Relaxed structures: BeAs2

One point defect at a time was put into BeAs2: As vacancy (site 1 of 4); As vacancy (site 3 of 4); As interstitial. The perfect cell has 48 atoms. Its lattice was held, and the atoms relaxed.

BeAs2 (P21/c), relaxed in r2SCAN:
{"group": "P2_1/c", "cell": {"a": 8.645, "b": 7.289, "c": 7.536, "beta": 102.58}, "sites": [["As", "4e", 0.0462, 0.747, 0.3865], ["As", "4e", 0.2393, 0.5077, 0.9235], ["As", "4e", 0.2412, 0.5047, 0.446], ["As", "4e", 0.3984, 0.5864, 0.224], ["Be", "4e", 0.0928, 0.2487, 0.3983], ["Be", "4e", 0.3851, 0.5955, 0.7214]]}

BeAs2 (P21/c), relaxed in PBEsol:
{"group": "P2_1/c", "cell": {"a": 8.584, "b": 7.254, "c": 7.503, "beta": 102.62}, "sites": [["As", "4e", 0.0442, 0.747, 0.3859], ["As", "4e", 0.2398, 0.5073, 0.922], ["As", "4e", 0.2415, 0.5042, 0.4475], ["As", "4e", 0.3998, 0.587, 0.2243], ["Be", "4e", 0.0938, 0.2485, 0.3986], ["Be", "4e", 0.3854, 0.5971, 0.7214]]}

A neutral As vacancy (site 1 of 4) in BeAs2 (P21/c), 48-atom cell, relaxed in r2SCAN:
47
Lattice="7.0032 0 7.3561 -1.642 7.2887 7.3554 -1.642 -7.2887 7.3554" pbc="T T T"
As -0.207 -1.842 2.851
Be 0.18 1.898 2.932
As 1.386 -0.019 3.127
As 2.261 -0.626 5.333
Be 4.043 0.696 5.74
As -1.009 -1.812 6.536
As -1.007 5.484 6.527
Be -0.662 -5.461 6.61
Be -0.659 1.829 6.61
As 0.586 -3.605 6.813
As 0.591 3.687 6.78
As 0.554 -0.027 6.989
As 4.839 0.036 7.762
As 1.42 -3.027 9.037
Be 1.295 -0.71 9.031
As 1.438 4.272 9.003
Be 3.215 -4.337 9.409
As 3.091 0.622 9.394
Be 3.207 2.935 9.4
Be -1.46 1.732 10.294
As -0.391 -0.236 10.468
As -0.396 -3.438 10.596
As -0.274 3.646 10.637
As 4.019 -3.68 11.436
As 4.033 3.583 11.407
As 4 0.062 11.598
Be 5.223 -1.812 11.781
As 5.628 1.836 11.867
Be 0.498 -2.926 12.614
As 0.618 -0.609 12.643
Be 0.513 4.34 12.661
As 2.271 -4.273 13.043
Be 2.399 0.708 13.069
As 2.304 3.028 13.071
As -1.078 -0.026 14.307
As 3.197 0.067 15.119
Be 4.271 -1.843 15.223
As 3.165 -3.735 15.285
As 3.186 3.591 15.282
Be 4.406 5.462 15.469
As 4.796 -5.495 15.555
As 4.804 1.809 15.562
Be -0.321 -0.696 16.343
As 1.46 0.632 16.738
As 2.36 0.087 18.938
As 3.98 1.851 19.224
Be 3.38 -1.813 19.291

A neutral As vacancy (site 1 of 4) in BeAs2 (P21/c), 48-atom cell, relaxed in PBEsol:
47
Lattice="6.9488 0 7.3176 -1.6351 7.2541 7.3224 -1.6351 -7.2541 7.3224" pbc="T T T"
As -0.226 -1.834 2.833
Be 0.175 1.882 2.918
As 1.379 -0.013 3.101
As 2.251 -0.627 5.309
Be 4.014 0.699 5.706
As -1.024 -1.804 6.515
As -1.018 5.458 6.48
Be -0.656 -5.434 6.583
Be -0.652 1.823 6.583
As 0.592 3.666 6.739
As 0.585 -3.593 6.772
As 0.547 -0.022 6.97
As 4.791 0.027 7.712
As 1.404 -3.006 9.001
Be 1.27 -0.716 8.994
As 1.434 4.257 8.965
As 3.043 0.62 9.35
Be 3.18 -4.325 9.366
Be 3.175 2.907 9.357
Be -1.459 1.726 10.247
As -0.438 -0.263 10.409
As -0.432 -3.407 10.552
As -0.281 3.621 10.598
As 4.012 3.575 11.333
As 3.981 -3.655 11.371
As 3.955 0.056 11.554
Be 5.17 -1.802 11.729
As 5.595 1.822 11.813
Be 0.487 -2.901 12.557
As 0.608 -0.609 12.581
Be 0.505 4.331 12.599
As 2.234 -4.258 12.977
Be 2.371 0.719 13.005
As 2.276 3.017 13
As -1.08 -0.022 14.256
As 3.163 0.06 15.038
As 3.125 -3.713 15.227
Be 4.256 -1.834 15.23
As 3.142 3.581 15.217
Be 4.358 5.435 15.384
As 4.761 -5.475 15.483
As 4.77 1.805 15.489
Be -0.325 -0.702 16.272
As 1.427 0.639 16.659
As 2.338 0.076 18.855
Be 3.43 -1.799 19.123
As 3.954 1.849 19.136

A neutral As vacancy (site 3 of 4) in BeAs2 (P21/c), 48-atom cell, spin-polarized, relaxed in r2SCAN:
47
Lattice="7.0032 0 7.3561 -1.642 7.2887 7.3554 -1.642 -7.2887 7.3554" pbc="T T T"
As -0.243 -1.845 2.837
Be 0.159 1.816 2.927
As 1.369 -0.057 3.102
As 2.254 -0.618 5.314
Be 4.043 0.685 5.738
As -1.063 -1.792 6.532
Be -0.662 -5.502 6.612
Be -0.853 1.673 6.557
As -0.919 5.2 6.563
As 0.547 -3.59 6.797
As 0.549 -0.012 6.961
As 4.857 0.019 7.751
As 1.436 -2.999 8.998
Be 1.327 -0.677 8.994
As 1.386 4.265 8.974
Be 3.205 -4.34 9.416
As 3.118 0.632 9.382
Be 3.166 2.954 9.393
As -1.901 -1.818 10.221
Be -1.488 1.844 10.308
As -0.279 -0.036 10.465
As -0.304 -3.586 10.624
As -0.275 3.7 10.636
As 4.001 -3.668 11.442
As 3.967 3.647 11.417
As 3.989 0.071 11.595
Be 5.215 -1.797 11.786
As 5.58 1.892 11.833
Be 0.723 -2.81 12.44
As 0.612 -0.572 12.686
Be 0.493 4.353 12.673
As 2.27 -4.273 13.101
Be 2.407 0.721 13.091
As 2.273 3.028 13.069
As -1.16 -0.146 14.316
As 3.177 0.053 15.126
As 3.161 -3.686 15.303
As 3.143 3.625 15.281
Be 4.466 5.44 15.408
As 4.776 -5.482 15.543
Be 4.386 -1.81 15.476
As 4.752 1.846 15.578
Be -0.311 -0.732 16.339
As 1.453 0.629 16.765
As 2.361 0.043 18.98
Be 3.594 -1.833 19.228
As 3.947 1.846 19.24

A neutral As vacancy (site 3 of 4) in BeAs2 (P21/c), 48-atom cell, spin-polarized, relaxed in PBEsol:
47
Lattice="6.9488 0 7.3176 -1.6351 7.2541 7.3224 -1.6351 -7.2541 7.3224" pbc="T T T"
As -0.258 -1.842 2.821
Be 0.163 1.803 2.913
As 1.368 -0.059 3.07
As 2.245 -0.619 5.29
Be 4.009 0.693 5.711
As -1.073 -1.776 6.5
Be -0.811 1.741 6.54
As -0.901 5.131 6.541
Be -0.654 -5.475 6.585
As 0.544 -3.575 6.753
As 0.541 0.006 6.937
As 4.825 0.011 7.7
Be 1.316 -0.683 8.95
As 1.342 4.223 8.864
As 1.432 -2.978 8.961
As 3.086 0.63 9.336
Be 3.121 2.931 9.334
Be 3.17 -4.334 9.377
As -1.911 -1.809 10.171
Be -1.48 1.833 10.268
As -0.277 -0.033 10.407
As -0.313 -3.577 10.584
As -0.272 3.675 10.585
As 3.919 3.642 11.34
As 3.958 -3.643 11.38
As 3.952 0.074 11.556
Be 5.163 -1.785 11.729
As 5.548 1.899 11.777
Be 0.677 -2.806 12.412
As 0.612 -0.574 12.63
Be 0.485 4.347 12.611
As 2.23 -4.263 13.042
Be 2.381 0.732 13.03
As 2.236 3.012 13.005
As -1.162 -0.148 14.261
As 3.149 0.054 15.043
As 3.121 -3.665 15.244
As 3.099 3.614 15.224
Be 4.423 5.405 15.334
Be 4.337 -1.801 15.398
As 4.748 -5.455 15.472
As 4.725 1.847 15.51
Be -0.309 -0.753 16.264
As 1.425 0.621 16.689
As 2.334 0.036 18.911
Be 3.554 -1.831 19.134
As 3.92 1.843 19.156

A neutral As interstitial in BeAs2 (P21/c), 48-atom cell, spin-polarized, relaxed in r2SCAN:
49
Lattice="7.0032 0 7.3561 -1.642 7.2887 7.3554 -1.642 -7.2887 7.3554" pbc="T T T"
As -0.222 -1.846 2.812
Be 0.15 1.792 2.938
As 1.401 -0.096 3.125
As 2.199 -0.952 5.284
Be 4.01 0.237 5.658
As 2.809 1.968 6.007
As -1.08 -1.823 6.509
As -1.15 5.522 6.517
Be -0.763 -5.467 6.611
Be -0.682 1.814 6.566
As 0.495 3.737 6.745
As 0.475 -3.648 6.806
As 0.538 -0.081 6.913
As 4.789 -0.028 7.781
As 1.414 -3.018 8.98
Be 1.292 -0.691 8.96
As 1.393 4.265 8.964
Be 3.176 -4.358 9.366
As 3.063 0.631 9.371
Be 3.16 2.943 9.383
As -1.86 -1.816 10.224
Be -1.578 1.799 10.224
As -0.303 0 10.428
As -0.282 -3.601 10.636
As -0.344 3.616 10.561
As 4.095 -3.64 11.326
As 3.978 3.595 11.413
As 3.963 0.026 11.569
Be 5.262 -1.802 11.74
As 5.565 1.824 11.844
Be 0.363 -2.73 12.631
Be 0.39 4.127 12.616
As 0.502 -0.486 12.663
As 2.259 2.966 13.04
As 2.48 -3.388 13.124
Be 2.383 0.674 13.066
As -1.209 -0.001 14.329
As 3.165 0.01 15.081
As 3.128 3.571 15.245
As 3.233 -3.612 15.435
As 4.716 -5.516 15.536
Be 4.449 -1.783 15.518
As 4.74 1.787 15.496
Be 4.353 5.431 15.473
Be -0.347 -0.707 16.311
As 1.435 0.616 16.697
As 2.33 -0.004 18.875
Be 3.559 -1.831 19.119
As 3.904 1.811 19.216

A neutral As interstitial in BeAs2 (P21/c), 48-atom cell, spin-polarized, relaxed in PBEsol:
49
Lattice="6.9488 0 7.3176 -1.6351 7.2541 7.3224 -1.6351 -7.2541 7.3224" pbc="T T T"
As -0.234 -1.825 2.792
Be 0.144 1.772 2.917
As 1.397 -0.078 3.092
As 2.19 -0.894 5.263
Be 3.967 0.334 5.62
As 2.786 2.084 6.077
As -1.091 -1.813 6.471
Be -0.689 1.797 6.537
As -1.188 5.502 6.481
Be -0.746 -5.441 6.574
As 0.454 3.707 6.719
As 0.482 -3.626 6.755
As 0.528 -0.064 6.896
As 4.735 -0.028 7.715
As 1.408 -3.004 8.937
Be 1.277 -0.71 8.918
As 1.38 4.254 8.924
Be 3.14 -4.361 9.309
As 3.014 0.631 9.316
Be 3.113 2.906 9.317
As -1.866 -1.817 10.19
Be -1.55 1.782 10.185
As -0.286 -0.015 10.384
As -0.346 3.605 10.53
As -0.29 -3.616 10.585
As 4.085 -3.635 11.225
As 3.928 3.57 11.337
As 3.914 0.012 11.516
Be 5.214 -1.793 11.673
As 5.525 1.808 11.783
Be 0.346 -2.818 12.582
As 0.507 -0.55 12.618
Be 0.399 4.144 12.561
Be 2.352 0.655 13.005
As 2.219 2.934 12.975
As 2.535 -3.232 13.067
As -1.212 -0.012 14.27
As 3.139 -0.008 14.999
As 3.088 3.546 15.182
As 3.208 -3.607 15.401
As 4.714 1.768 15.43
Be 4.286 5.401 15.396
As 4.694 -5.508 15.461
Be 4.415 -1.778 15.451
Be -0.355 -0.717 16.231
As 1.402 0.612 16.601
As 2.286 0 18.788
Be 3.494 -1.83 19.024
As 3.894 1.787 19.12
